Relaxed structures from a DFT study of H at the asymmetric 52.2° grain boundary (3 -4 0)/(2 -11 10) (Σ75) in fcc Rh

They can include metastable forms and reference structures, such as a clean host or a free molecule. Learned potentials proposed many of the starting structures, and made any amorphous part.

A form of the boundary (H8Rh234), relaxed in r2SCAN:
242
Lattice="9.6897 0 -0.009 2.2361 11.1804 -0.0089 4.6648 2.8956 30.3671" pbc="T T T"
Rh 3.546 0.263 0.191
Rh 4.29 3.988 0.195
Rh 5.023 7.709 0.184
Rh 0.935 0.783 0.575
Rh 1.679 4.509 0.58
Rh 2.426 8.235 0.562
Rh 8.012 1.302 0.945
Rh 9.498 8.755 0.923
Rh 8.763 5.038 0.961
Rh 5.409 1.831 1.33
Rh 6.15 5.556 1.331
Rh 6.887 9.274 1.333
Rh 2.802 2.354 1.716
Rh 3.538 6.065 1.708
Rh 4.289 9.809 1.709
Rh 9.874 2.872 2.096
Rh 10.622 6.6 2.078
Rh 11.368 10.32 2.077
Rh 7.269 3.398 2.476
Rh 8.003 7.129 2.472
Rh 8.752 10.836 2.451
Rh 6.147 11.38 2.84
Rh 4.658 3.916 2.857
Rh 5.388 7.633 2.851
Rh 1.306 0.721 3.243
Rh 2.8 8.164 3.21
Rh 2.049 4.418 3.25
Rh 8.371 1.228 3.578
Rh 9.127 4.969 3.607
Rh 9.876 8.673 3.585
Rh 5.784 1.756 4.01
Rh 6.516 5.49 4.005
Rh 7.238 9.204 3.984
Rh 4.657 9.767 4.348
Rh 3.177 2.276 4.374
Rh 3.902 5.975 4.379
Rh 11.006 6.507 4.716
Rh 11.756 10.234 4.732
Rh 10.245 2.788 4.765
Rh 8.376 7.057 5.118
Rh 9.099 10.746 5.069
Rh 7.638 3.34 5.178
Rh 5.045 3.816 5.493
Rh 5.76 7.562 5.537
Rh 6.551 11.336 5.49
Rh 3.194 8.099 5.835
Rh 1.726 0.72 5.99
Rh 2.38 4.249 6.006
Rh 8.744 1.055 6.151
Rh 10.294 8.594 6.207
Rh 9.478 4.919 6.253
Rh 6.868 5.473 6.658
Rh 7.629 9.14 6.665
Rh 6.234 1.771 6.766
Rh 5.105 9.667 6.92
Rh 4.248 5.804 7.031
H 2.765 1.303 7.307
Rh 11.424 6.475 7.326
Rh 10.162 2.743 7.395
Rh 12.211 10.282 7.54
Rh 9.535 10.528 7.611
Rh 8.834 6.976 7.715
Rh 4.083 3.244 7.83
Rh 6.622 11.601 8.054
Rh 7.857 3.838 8.309
H 6.889 6.024 8.446
Rh 3.698 7.954 8.37
Rh 6.324 7.696 8.478
Rh 8.218 1.372 8.635
H 10.475 5.826 8.718
Rh 10.774 8.537 8.802
Rh 11.581 4.391 8.884
Rh 2.197 1.711 8.981
H 4.594 6.544 9.159
Rh 5.554 4.99 9.268
Rh 4.673 10.26 9.31
Rh 5.877 2.288 9.465
Rh 8.418 10.864 9.793
Rh 9.203 5.534 9.914
Rh 8.59 8.252 9.897
Rh 9.686 2.906 10.046
Rh 12.192 11.395 10.163
Rh 3.277 6.143 10.386
Rh 3.685 3.431 10.496
Rh 12.579 8.822 10.556
Rh 6.238 11.938 10.708
Rh 6.518 9.281 10.843
Rh 6.929 6.631 10.941
Rh 7.349 3.969 10.999
Rh 7.757 1.317 11.212
Rh 10.298 9.826 11.304
Rh 10.674 7.215 11.381
Rh 11.118 4.564 11.529
Rh 11.482 1.865 11.688
Rh 4.375 10.411 11.927
Rh 5.109 5.078 12.022
Rh 4.725 7.739 12.01
Rh 5.491 2.415 12.176
Rh 8.105 10.93 12.38
Rh 8.836 5.624 12.546
Rh 8.44 8.277 12.509
Rh 9.22 2.967 12.684
Rh 11.808 11.482 12.854
Rh 12.55 6.183 13.067
Rh 12.187 8.834 13.074
Rh 3.243 3.506 13.179
Rh 5.868 12.042 13.379
Rh 6.234 9.38 13.525
Rh 6.602 6.715 13.603
Rh 6.966 4.06 13.684
Rh 7.343 1.396 13.857
Rh 9.949 9.919 14.018
Rh 10.32 7.265 14.115
Rh 10.693 4.605 14.194
Rh 11.071 1.943 14.348
Rh 13.684 10.477 14.547
Rh 4.741 5.147 14.679
Rh 4.37 7.81 14.659
Rh 5.122 2.5 14.86
Rh 7.727 11.023 15.04
Rh 8.475 5.693 15.223
Rh 8.088 8.364 15.15
Rh 8.835 3.034 15.334
Rh 11.441 11.558 15.514
Rh 12.192 6.247 15.714
Rh 11.821 8.91 15.694
Rh 2.878 3.581 15.826
Rh 5.492 12.115 16.025
Rh 5.87 9.452 16.179
Rh 6.243 6.793 16.259
Rh 6.613 4.138 16.356
Rh 9.219 12.662 16.517
Rh 9.597 9.997 16.689
Rh 10.329 4.677 16.848
Rh 9.96 7.343 16.771
Rh 10.695 2.015 16.994
Rh 13.319 10.551 17.194
Rh 4.375 5.223 17.299
Rh 4.012 7.875 17.306
Rh 4.755 2.575 17.519
Rh 7.343 11.09 17.689
Rh 7.726 8.433 17.827
Rh 8.122 5.78 17.864
Rh 8.458 3.127 17.993
Rh 11.071 11.642 18.198
Rh 12.187 3.647 18.446
Rh 11.838 6.318 18.363
Rh 11.453 8.979 18.351
Rh 5.08 12.192 18.685
Rh 5.444 9.493 18.844
Rh 5.888 6.842 18.992
Rh 6.264 4.231 19.069
Rh 8.805 12.74 19.161
Rh 9.634 7.426 19.432
Rh 9.213 10.089 19.374
Rh 10.044 4.776 19.53
Rh 10.325 2.119 19.665
Rh 3.983 5.235 19.818
Rh 12.877 10.626 19.877
Rh 13.285 7.914 19.987
Rh 4.37 2.663 20.21
Rh 6.876 11.152 20.327
Rh 7.972 5.806 20.477
Rh 7.359 8.524 20.459
Rh 8.144 3.193 20.581
Rh 10.686 11.77 20.908
Rh 11.889 3.797 21.064
Rh 11.008 9.067 21.105
H 11.968 7.513 21.214
Rh 14.365 12.347 21.392
Rh 4.981 9.666 21.489
Rh 5.789 5.52 21.571
H 6.087 8.232 21.655
Rh 8.344 12.685 21.738
Rh 10.238 6.362 21.895
H 9.673 8.033 21.927
Rh 12.864 6.103 22.003
Rh 8.705 10.219 22.064
Rh 9.94 2.457 22.319
Rh 12.479 10.814 22.543
Rh 7.729 7.081 22.658
Rh 7.027 3.529 22.762
Rh 4.351 3.775 22.834
Rh 5.139 7.583 23.047
Rh 6.4 11.314 22.978
H 13.797 12.755 23.066
Rh 12.314 8.254 23.343
Rh 11.457 4.391 23.454
Rh 10.328 12.287 23.607
Rh 8.933 4.917 23.709
Rh 9.694 8.584 23.715
Rh 7.084 9.139 24.12
Rh 6.268 5.463 24.167
Rh 7.818 13.003 24.222
Rh 14.182 9.809 24.367
Rh 14.836 13.338 24.383
Rh 13.368 5.958 24.538
Rh 10.802 6.495 24.836
Rh 10.011 2.721 24.884
Rh 11.517 10.242 24.88
Rh 8.924 10.717 25.195
Rh 7.464 3.312 25.304
Rh 8.187 7 25.255
Rh 4.806 3.823 25.641
Rh 6.317 11.27 25.608
Rh 5.556 7.55 25.658
Rh 11.906 4.291 26.025
Rh 12.66 8.083 25.994
Rh 13.386 11.782 25.999
Rh 9.324 4.853 26.389
Rh 10.046 8.568 26.368
Rh 10.778 12.301 26.363
Rh 6.687 5.385 26.788
Rh 7.436 9.089 26.766
Rh 8.192 12.829 26.795
Rh 14.514 9.64 27.123
Rh 15.256 13.336 27.13
Rh 13.763 5.894 27.163
Rh 10.415 2.678 27.533
Rh 11.175 6.425 27.523
Rh 11.904 10.142 27.516
Rh 7.811 3.222 27.922
Rh 8.56 6.929 27.901
Rh 9.294 10.66 27.897
Rh 5.194 3.737 28.297
Rh 5.941 7.457 28.295
Rh 6.689 11.186 28.277
Rh 12.273 4.248 28.664
Rh 13.025 7.993 28.665
Rh 13.76 11.704 28.658
Rh 9.675 4.784 29.04
Rh 10.413 8.501 29.042
Rh 11.153 12.227 29.043
Rh 7.8 9.019 29.413
Rh 8.55 12.755 29.428
Rh 7.065 5.303 29.45
Rh 14.137 5.822 29.811
Rh 14.883 9.548 29.793
Rh 15.627 13.274 29.798
Rh 11.539 6.349 30.19
Rh 12.272 10.069 30.178
Rh 13.016 13.795 30.182

A form of the boundary (H8Rh234), relaxed in r2SCAN:
242
Lattice="9.6897 0 -0.0107 2.2361 11.1804 -0.0026 4.7287 2.9877 30.3759" pbc="T T T"
Rh 3.546 0.262 0.192
Rh 4.291 3.988 0.196
Rh 5.024 7.709 0.185
Rh 0.935 0.783 0.568
Rh 1.679 4.511 0.578
Rh 2.424 8.234 0.565
Rh 8.012 1.304 0.943
Rh 9.497 8.754 0.935
Rh 8.763 5.04 0.962
Rh 5.409 1.831 1.332
Rh 6.15 5.554 1.33
Rh 6.886 9.275 1.334
Rh 2.801 2.354 1.702
Rh 3.538 6.066 1.708
Rh 4.289 9.806 1.709
Rh 9.874 2.874 2.089
Rh 10.622 6.599 2.089
Rh 11.366 10.319 2.08
Rh 7.269 3.401 2.476
Rh 8.001 7.129 2.472
Rh 8.751 10.838 2.452
Rh 6.149 11.382 2.844
Rh 4.657 3.915 2.855
Rh 5.389 7.633 2.85
Rh 1.3 0.72 3.218
Rh 2.047 4.42 3.244
Rh 2.799 8.16 3.216
Rh 8.369 1.232 3.578
Rh 9.129 4.972 3.614
Rh 9.875 8.673 3.589
Rh 5.79 1.752 4.011
Rh 6.52 5.497 4.004
Rh 7.241 9.203 3.987
Rh 4.657 9.758 4.348
Rh 3.169 2.257 4.377
Rh 3.905 5.981 4.376
Rh 11.012 6.505 4.74
Rh 11.742 10.224 4.732
Rh 10.232 2.792 4.754
Rh 8.378 7.06 5.125
Rh 9.102 10.742 5.076
Rh 7.644 3.345 5.183
Rh 5.079 3.839 5.491
Rh 5.762 7.572 5.543
Rh 6.554 11.339 5.51
Rh 1.666 0.635 5.881
Rh 3.192 8.095 5.851
Rh 2.357 4.291 6.009
H 3.526 2.852 6.095
Rh 8.733 1.06 6.155
Rh 10.292 8.582 6.223
Rh 9.476 4.925 6.278
Rh 6.869 5.481 6.662
Rh 7.636 9.151 6.67
Rh 6.241 1.765 6.77
Rh 5.115 9.69 6.93
Rh 4.252 5.834 7.039
H 1.935 1.547 7.351
Rh 10.198 2.738 7.398
Rh 11.409 6.469 7.384
Rh 12.21 10.285 7.562
Rh 9.549 10.534 7.624
Rh 8.842 6.975 7.732
Rh 4.103 3.271 7.865
Rh 6.633 11.638 8.076
Rh 7.89 3.871 8.317
H 6.94 6.075 8.426
Rh 3.708 7.978 8.377
Rh 6.334 7.734 8.494
Rh 8.236 1.398 8.642
Rh 10.798 8.517 8.82
Rh 11.568 4.454 8.9
Rh 2.26 1.769 9.057
H 4.663 6.619 9.199
Rh 5.594 5.052 9.276
Rh 4.696 10.308 9.314
Rh 5.905 2.336 9.473
Rh 8.443 10.916 9.8
Rh 9.268 5.576 9.881
Rh 8.604 8.304 9.889
Rh 9.716 2.957 10.045
Rh 12.22 11.444 10.17
Rh 3.298 6.192 10.378
Rh 3.713 3.499 10.5
Rh 12.604 8.877 10.561
Rh 6.269 11.987 10.726
Rh 6.543 9.334 10.851
Rh 7.393 4.033 10.991
Rh 6.96 6.689 10.954
Rh 7.784 1.37 11.219
Rh 10.323 9.878 11.311
Rh 10.699 7.266 11.366
Rh 11.14 4.62 11.522
Rh 11.507 1.92 11.713
Rh 4.4 10.466 11.935
Rh 5.139 5.137 12.025
Rh 4.752 7.792 12.015
Rh 5.526 2.478 12.175
Rh 8.135 10.983 12.391
Rh 8.87 5.68 12.537
Rh 8.467 8.33 12.509
Rh 9.248 3.022 12.689
Rh 11.835 11.534 12.861
Rh 12.575 6.236 13.065
Rh 12.219 8.886 13.08
Rh 3.274 3.562 13.186
Rh 5.898 12.097 13.386
Rh 6.262 9.434 13.529
Rh 6.632 6.769 13.61
Rh 6.996 4.118 13.686
Rh 7.373 1.451 13.861
Rh 9.98 9.971 14.024
Rh 10.349 7.32 14.113
Rh 10.722 4.66 14.197
Rh 11.099 1.998 14.355
Rh 13.714 10.529 14.552
Rh 4.768 5.205 14.682
Rh 4.401 7.864 14.666
Rh 5.151 2.556 14.861
Rh 7.756 11.077 15.043
Rh 8.505 5.749 15.223
Rh 8.116 8.419 15.158
Rh 8.865 3.09 15.338
Rh 11.47 11.611 15.52
Rh 12.22 6.303 15.715
Rh 11.853 8.963 15.699
Rh 2.907 3.638 15.83
Rh 5.522 12.17 16.026
Rh 5.899 9.507 16.184
Rh 6.272 6.848 16.268
Rh 6.641 4.197 16.357
Rh 9.248 12.717 16.52
Rh 9.625 10.05 16.695
Rh 9.989 7.398 16.771
Rh 10.359 4.734 16.852
Rh 10.723 2.071 16.995
Rh 13.347 10.605 17.196
Rh 4.402 5.281 17.301
Rh 4.046 7.932 17.316
Rh 4.786 2.633 17.52
Rh 7.373 11.146 17.692
Rh 7.751 8.488 17.844
Rh 8.154 5.837 17.872
Rh 8.486 3.185 17.991
Rh 11.095 11.69 18.206
Rh 12.221 3.702 18.447
Rh 11.869 6.375 18.366
Rh 11.482 9.031 18.357
Rh 5.114 12.248 18.668
Rh 5.481 9.548 18.86
Rh 5.922 6.902 19.015
Rh 6.298 4.29 19.07
Rh 8.837 12.798 19.162
Rh 9.661 7.478 19.428
Rh 9.228 10.135 19.391
Rh 10.078 4.834 19.53
Rh 10.352 2.18 19.655
Rh 4.017 5.291 19.82
Rh 12.908 10.669 19.881
Rh 13.323 7.976 20.003
Rh 4.401 2.724 20.211
Rh 6.905 11.211 20.336
Rh 8.017 5.864 20.492
Rh 7.353 8.592 20.5
Rh 8.178 3.252 20.581
Rh 10.716 11.832 20.908
Rh 11.925 3.859 21.068
Rh 11.027 9.116 21.105
H 11.958 7.549 21.182
Rh 14.361 12.398 21.324
Rh 5.053 9.713 21.482
Rh 5.823 5.651 21.561
Rh 8.385 12.77 21.739
Rh 10.287 6.434 21.887
Rh 12.913 6.189 22.004
H 9.681 8.093 21.955
Rh 8.731 10.297 22.064
Rh 9.988 2.529 22.305
Rh 12.518 10.897 22.516
Rh 7.779 7.193 22.65
Rh 7.072 3.634 22.757
Rh 4.411 3.882 22.819
Rh 5.212 7.699 22.997
Rh 6.423 11.43 22.984
H 14.686 12.621 23.03
Rh 12.369 8.334 23.342
Rh 11.506 4.477 23.451
Rh 10.38 12.403 23.611
Rh 8.985 5.016 23.711
Rh 9.752 8.687 23.719
Rh 7.145 9.243 24.103
Rh 6.329 5.585 24.158
Rh 7.888 13.107 24.226
H 13.095 11.315 24.286
Rh 14.264 9.877 24.372
Rh 13.429 6.073 24.53
Rh 14.955 13.532 24.5
Rh 10.859 6.596 24.838
Rh 10.067 2.828 24.871
Rh 11.542 10.329 24.89
Rh 8.977 10.823 25.198
Rh 7.519 3.426 25.305
Rh 8.243 7.107 25.256
Rh 4.879 3.943 25.649
Rh 5.609 7.663 25.641
Rh 6.389 11.376 25.627
Rh 11.964 4.409 26.033
Rh 12.716 8.186 26.006
Rh 13.452 11.91 26.004
Rh 9.38 4.965 26.394
Rh 10.101 8.671 26.377
Rh 10.831 12.415 26.37
Rh 6.746 5.495 26.792
Rh 7.492 9.195 26.767
Rh 8.252 12.936 26.803
Rh 14.574 9.748 27.137
Rh 13.822 6.008 27.165
Rh 15.321 13.447 27.164
Rh 10.472 2.786 27.537
Rh 11.232 6.535 27.531
Rh 11.964 10.253 27.526
Rh 7.87 3.329 27.929
Rh 8.62 7.039 27.909
Rh 9.352 10.767 27.905
Rh 5.255 3.849 28.301
Rh 5.999 7.568 28.293
Rh 6.747 11.294 28.292
Rh 12.332 4.361 28.672
Rh 13.083 8.102 28.673
Rh 13.82 11.814 28.68
Rh 9.735 4.893 29.047
Rh 11.212 12.336 29.049
Rh 10.471 8.614 29.051
Rh 7.124 5.414 29.447
Rh 7.858 9.128 29.419
Rh 8.609 12.864 29.438
Rh 14.197 5.934 29.816
Rh 14.942 9.657 29.803
Rh 15.686 13.385 29.813
Rh 11.597 6.458 30.196
Rh 12.33 10.179 30.186
Rh 13.075 13.906 30.189

A form of the boundary (H8Rh234), relaxed in r2SCAN:
242
Lattice="9.6897 0 -0.0118 2.2361 11.1804 -0.0012 4.7313 2.9838 30.3759" pbc="T T T"
Rh 3.546 0.262 0.192
Rh 4.291 3.988 0.196
Rh 5.024 7.709 0.185
Rh 0.935 0.783 0.568
Rh 1.679 4.511 0.578
Rh 2.424 8.234 0.565
Rh 8.012 1.304 0.943
Rh 9.497 8.754 0.935
Rh 8.763 5.04 0.962
Rh 5.409 1.831 1.332
Rh 6.15 5.554 1.33
Rh 6.886 9.275 1.334
Rh 2.801 2.354 1.702
Rh 3.538 6.066 1.708
Rh 4.289 9.806 1.709
Rh 9.874 2.874 2.089
Rh 10.622 6.599 2.089
Rh 11.366 10.319 2.08
Rh 7.269 3.401 2.476
Rh 8.001 7.129 2.472
Rh 8.751 10.838 2.453
Rh 6.149 11.381 2.844
Rh 4.657 3.915 2.855
Rh 5.389 7.633 2.85
Rh 1.3 0.72 3.217
Rh 2.047 4.42 3.244
Rh 2.799 8.16 3.216
Rh 8.369 1.232 3.578
Rh 9.129 4.972 3.614
Rh 9.875 8.673 3.59
Rh 5.79 1.752 4.011
Rh 6.52 5.497 4.004
Rh 7.241 9.203 3.987
Rh 4.657 9.758 4.348
Rh 3.169 2.257 4.377
Rh 3.905 5.981 4.376
Rh 11.012 6.505 4.74
Rh 11.742 10.224 4.732
Rh 10.232 2.792 4.754
Rh 8.378 7.06 5.125
Rh 9.102 10.742 5.076
Rh 7.644 3.345 5.183
Rh 5.079 3.839 5.491
Rh 5.762 7.572 5.543
Rh 6.553 11.34 5.51
Rh 1.666 0.635 5.881
Rh 3.192 8.095 5.851
Rh 2.357 4.291 6.01
H 3.526 2.853 6.096
Rh 8.733 1.06 6.155
Rh 10.292 8.582 6.223
Rh 9.476 4.925 6.278
Rh 6.869 5.481 6.662
Rh 7.636 9.151 6.67
Rh 6.241 1.765 6.77
Rh 5.115 9.691 6.931
Rh 4.252 5.834 7.039
H 1.931 1.544 7.353
Rh 10.198 2.738 7.398
Rh 11.409 6.469 7.385
Rh 12.21 10.285 7.562
Rh 9.549 10.534 7.624
Rh 8.842 6.975 7.731
Rh 4.103 3.271 7.865
Rh 6.632 11.639 8.076
Rh 7.889 3.871 8.317
H 6.939 6.073 8.427
Rh 3.708 7.978 8.377
Rh 6.333 7.733 8.494
Rh 8.235 1.398 8.642
Rh 10.797 8.517 8.821
Rh 11.567 4.454 8.9
Rh 2.26 1.77 9.058
H 4.662 6.618 9.2
Rh 5.594 5.052 9.276
Rh 4.696 10.309 9.313
Rh 5.904 2.336 9.474
Rh 8.443 10.916 9.8
Rh 9.268 5.576 9.881
Rh 8.603 8.304 9.889
Rh 9.716 2.957 10.046
Rh 12.22 11.444 10.17
Rh 3.297 6.192 10.378
Rh 3.713 3.499 10.501
Rh 12.604 8.877 10.561
Rh 6.269 11.988 10.726
Rh 6.543 9.334 10.851
Rh 7.393 4.033 10.991
Rh 6.96 6.69 10.954
Rh 7.783 1.37 11.219
Rh 10.323 9.878 11.311
Rh 10.698 7.266 11.366
Rh 11.14 4.62 11.522
Rh 11.506 1.92 11.713
Rh 4.399 10.466 11.935
Rh 5.139 5.137 12.025
Rh 4.751 7.793 12.015
Rh 5.525 2.478 12.175
Rh 8.135 10.983 12.391
Rh 8.869 5.68 12.537
Rh 8.467 8.331 12.509
Rh 9.247 3.022 12.689
Rh 11.834 11.534 12.861
Rh 12.575 6.236 13.065
Rh 12.219 8.887 13.08
Rh 3.274 3.563 13.186
Rh 5.898 12.097 13.386
Rh 6.262 9.434 13.529
Rh 6.632 6.77 13.61
Rh 6.996 4.118 13.686
Rh 7.373 1.451 13.861
Rh 9.98 9.971 14.024
Rh 10.348 7.32 14.113
Rh 10.722 4.661 14.197
Rh 11.099 1.998 14.355
Rh 13.713 10.53 14.552
Rh 4.768 5.205 14.682
Rh 4.4 7.865 14.666
Rh 5.151 2.557 14.861
Rh 7.756 11.078 15.044
Rh 8.505 5.749 15.223
Rh 8.115 8.419 15.158
Rh 8.864 3.09 15.338
Rh 11.469 11.612 15.52
Rh 12.22 6.303 15.715
Rh 11.853 8.963 15.699
Rh 2.907 3.639 15.83
Rh 5.521 12.17 16.026
Rh 5.899 9.508 16.184
Rh 6.272 6.848 16.268
Rh 6.641 4.197 16.357
Rh 9.247 12.717 16.52
Rh 9.624 10.05 16.695
Rh 9.988 7.398 16.772
Rh 10.358 4.734 16.852
Rh 10.722 2.071 16.995
Rh 13.346 10.606 17.196
Rh 4.401 5.282 17.301
Rh 4.045 7.932 17.316
Rh 4.786 2.634 17.521
Rh 7.373 11.146 17.692
Rh 7.751 8.488 17.844
Rh 8.153 5.837 17.872
Rh 8.486 3.185 17.991
Rh 11.095 11.69 18.206
Rh 12.221 3.702 18.447
Rh 11.869 6.375 18.366
Rh 11.481 9.031 18.356
Rh 5.114 12.248 18.668
Rh 5.48 9.548 18.86
Rh 5.922 6.902 19.015
Rh 6.297 4.29 19.071
Rh 8.837 12.798 19.162
Rh 9.66 7.478 19.428
Rh 9.228 10.135 19.39
Rh 10.077 4.834 19.53
Rh 10.352 2.18 19.655
Rh 4.016 5.291 19.82
Rh 12.907 10.669 19.881
Rh 13.323 7.976 20.003
Rh 4.4 2.724 20.211
Rh 6.904 11.211 20.336
Rh 8.017 5.864 20.492
Rh 7.352 8.592 20.5
Rh 8.177 3.252 20.581
Rh 10.716 11.832 20.908
Rh 11.924 3.86 21.068
Rh 11.027 9.117 21.106
H 11.959 7.55 21.181
Rh 14.361 12.399 21.323
Rh 5.053 9.714 21.481
Rh 5.823 5.651 21.561
Rh 8.385 12.77 21.739
Rh 10.287 6.435 21.888
Rh 12.913 6.19 22.004
H 9.681 8.095 21.954
Rh 8.731 10.297 22.064
Rh 9.988 2.529 22.305
Rh 12.517 10.897 22.517
Rh 7.779 7.193 22.65
Rh 7.071 3.634 22.757
Rh 4.41 3.884 22.82
Rh 5.211 7.7 22.997
Rh 6.423 11.43 22.984
H 14.689 12.624 23.028
Rh 12.368 8.334 23.343
Rh 11.505 4.478 23.451
Rh 10.379 12.403 23.611
Rh 8.984 5.017 23.712
Rh 9.751 8.687 23.72
Rh 7.144 9.243 24.104
Rh 6.328 5.586 24.158
Rh 7.887 13.108 24.226
H 13.094 11.315 24.285
Rh 14.263 9.878 24.372
Rh 13.428 6.073 24.53
Rh 14.955 13.533 24.501
Rh 10.859 6.597 24.838
Rh 10.067 2.828 24.871
Rh 11.541 10.329 24.89
Rh 8.976 10.823 25.198
Rh 7.519 3.426 25.305
Rh 8.242 7.108 25.256
Rh 4.878 3.944 25.65
Rh 5.608 7.663 25.641
Rh 6.389 11.376 25.628
Rh 11.963 4.41 26.033
Rh 12.715 8.187 26.006
Rh 13.451 11.911 26.004
Rh 9.379 4.965 26.394
Rh 10.1 8.671 26.377
Rh 10.83 12.416 26.37
Rh 6.745 5.495 26.792
Rh 7.491 9.196 26.767
Rh 8.251 12.936 26.803
Rh 14.573 9.748 27.137
Rh 13.822 6.008 27.165
Rh 15.321 13.448 27.164
Rh 10.471 2.787 27.537
Rh 11.231 6.535 27.531
Rh 11.963 10.253 27.526
Rh 7.87 3.33 27.929
Rh 8.619 7.039 27.909
Rh 9.352 10.767 27.905
Rh 5.254 3.849 28.301
Rh 5.998 7.569 28.293
Rh 6.746 11.294 28.292
Rh 12.331 4.362 28.672
Rh 13.082 8.102 28.673
Rh 13.819 11.814 28.68
Rh 9.734 4.893 29.047
Rh 11.211 12.337 29.049
Rh 10.47 8.615 29.051
Rh 7.123 5.415 29.447
Rh 7.857 9.129 29.419
Rh 8.609 12.865 29.438
Rh 14.196 5.934 29.817
Rh 14.941 9.657 29.803
Rh 15.685 13.385 29.813
Rh 11.596 6.459 30.196
Rh 12.33 10.18 30.186
Rh 13.074 13.907 30.189

The guest in the perfect crystal (HRh144), relaxed in r2SCAN:
145
Lattice="13.9644 0 0 0.2586 13.962 0 6.465 -7.1031 10.1367" pbc="T T T"
Rh 14.212 13.952 0.004
Rh 9.051 12.507 0.144
Rh 11.634 13.234 0.073
Rh 6.465 11.778 0.214
Rh 3.879 11.05 0.284
Rh 12.671 9.596 0.425
Rh 1.293 10.322 0.355
Rh 10.085 8.868 0.495
Rh 4.916 7.414 0.637
Rh 7.5 8.14 0.565
Rh 2.33 6.688 0.709
Rh 11.119 5.231 0.847
Rh 13.704 5.959 0.779
Rh 8.535 4.501 0.918
Rh 5.953 3.773 0.987
Rh 3.387 3.053 1.084
Rh 12.149 1.586 1.199
Rh 14.714 2.311 1.156
Rh 6.984 0.129 1.342
Rh 9.567 0.859 1.271
Rh 4.399 -0.6 1.413
Rh 2.067 12.633 1.484
Rh 10.861 11.18 1.622
Rh 13.445 11.906 1.553
Rh 8.275 10.453 1.692
Rh 3.104 8.998 1.833
Rh 5.689 9.725 1.762
Rh 14.482 8.271 1.904
Rh 9.31 6.814 2.043
Rh 11.895 7.543 1.974
Rh 6.725 6.086 2.115
Rh 4.14 5.362 2.187
Rh 12.927 3.905 2.327
Rh 15.514 4.639 2.267
Rh 10.343 3.174 2.396
Rh 5.175 1.714 2.539
Rh 7.76 2.445 2.467
Rh 2.588 0.981 2.62
Rh 11.377 -0.468 2.749
Rh 13.962 0.257 2.68
Rh 8.792 -1.196 2.819
Rh 6.207 -1.924 2.889
Rh 15.257 10.581 3.03
Rh 3.879 11.31 2.96
Rh 12.672 9.854 3.1
Rh 7.498 8.399 3.24
Rh 10.086 9.127 3.17
Rh 4.914 7.671 3.312
Rh 16.293 6.945 3.383
Rh 11.119 5.487 3.522
Rh 13.705 6.217 3.453
Rh 8.534 4.758 3.592
Rh 3.362 3.302 3.738
Rh 5.949 4.03 3.664
Rh 14.74 2.575 3.808
Rh 9.569 1.119 3.945
Rh 12.153 1.847 3.874
Rh 6.983 0.39 4.015
Rh 4.397 -0.34 4.087
Rh 13.188 -1.795 4.227
Rh 15.773 -1.068 4.157
Rh 10.604 -2.522 4.296
Rh 5.688 9.985 4.436
Rh 8.275 10.712 4.364
Rh 17.067 9.256 4.508
Rh 11.896 7.799 4.648
Rh 14.482 8.527 4.579
Rh 9.309 7.071 4.716
Rh 6.723 6.343 4.788
Rh 15.517 4.888 4.932
Rh 4.138 5.616 4.861
Rh 12.93 4.16 5.001
Rh 7.758 2.703 5.141
Rh 10.344 3.432 5.07
Rh 5.173 1.974 5.212
Rh 16.55 1.247 5.285
Rh 11.379 -0.208 5.422
Rh 13.963 0.519 5.353
Rh 8.794 -0.935 5.492
Rh 17.584 -2.393 5.633
Rh 6.205 -1.663 5.562
Rh 14.999 -3.122 5.704
Rh 12.414 -3.85 5.775
Rh 10.085 9.384 5.841
Rh 7.499 8.657 5.91
Rh 4.913 7.929 5.985
Rh 13.707 6.472 6.127
Rh 16.292 7.201 6.057
Rh 11.121 5.742 6.195
Rh 5.947 4.288 6.337
Rh 8.533 5.014 6.266
Rh 17.327 3.56 6.409
Rh 12.154 2.105 6.549
Rh 14.74 2.832 6.479
Rh 9.569 1.378 6.619
Rh 6.982 0.649 6.689
Rh 15.775 -0.807 6.83
Rh 18.36 -0.079 6.76
Rh 13.191 -1.535 6.9
Rh 8.015 -2.984 7.029
Rh 10.605 -2.26 6.969
Rh 5.428 -3.717 7.109
Rh 16.808 -4.448 7.182
Rh 11.899 8.054 7.322
Rh 14.483 8.785 7.253
Rh 9.311 7.32 7.382
Rh 18.1 5.873 7.534
Rh 6.722 6.598 7.462
Rh 15.516 5.145 7.605
Rh 10.344 3.688 7.745
Rh 12.931 4.416 7.675
Rh 7.758 2.961 7.816
Rh 5.172 2.234 7.886
Rh 13.965 0.779 8.027
Rh 16.551 1.506 7.957
Rh 11.381 0.053 8.096
Rh 6.204 -1.404 8.236
Rh 8.795 -0.674 8.165
Rh 17.584 -2.132 8.307
Rh 15 -2.862 8.378
Rh 9.853 -4.314 8.493
Rh 12.418 -3.589 8.45
Rh 7.215 -5.057 8.564
Rh 18.614 -5.775 8.661
Rh 16.291 7.458 8.731
Rh 13.707 6.728 8.801
Rh 8.531 5.271 8.94
Rh 11.123 6 8.869
Rh 19.91 4.544 9.012
Rh 17.326 3.819 9.084
Rh 12.155 2.363 9.224
Rh 14.741 3.091 9.154
Rh 9.569 1.637 9.294
Rh 18.361 0.181 9.435
Rh 6.983 0.909 9.364
Rh 15.775 -0.548 9.504
Rh 10.613 -1.993 9.645
Rh 13.192 -1.275 9.575
Rh 8.007 -2.696 9.714
Rh 19.381 -3.455 9.787
Rh 14.226 -4.917 9.928
H 8.534 -4.553 9.895
Rh 16.806 -4.189 9.857
Rh 11.65 -5.651 9.999
Rh 9.06 -6.41 10.072
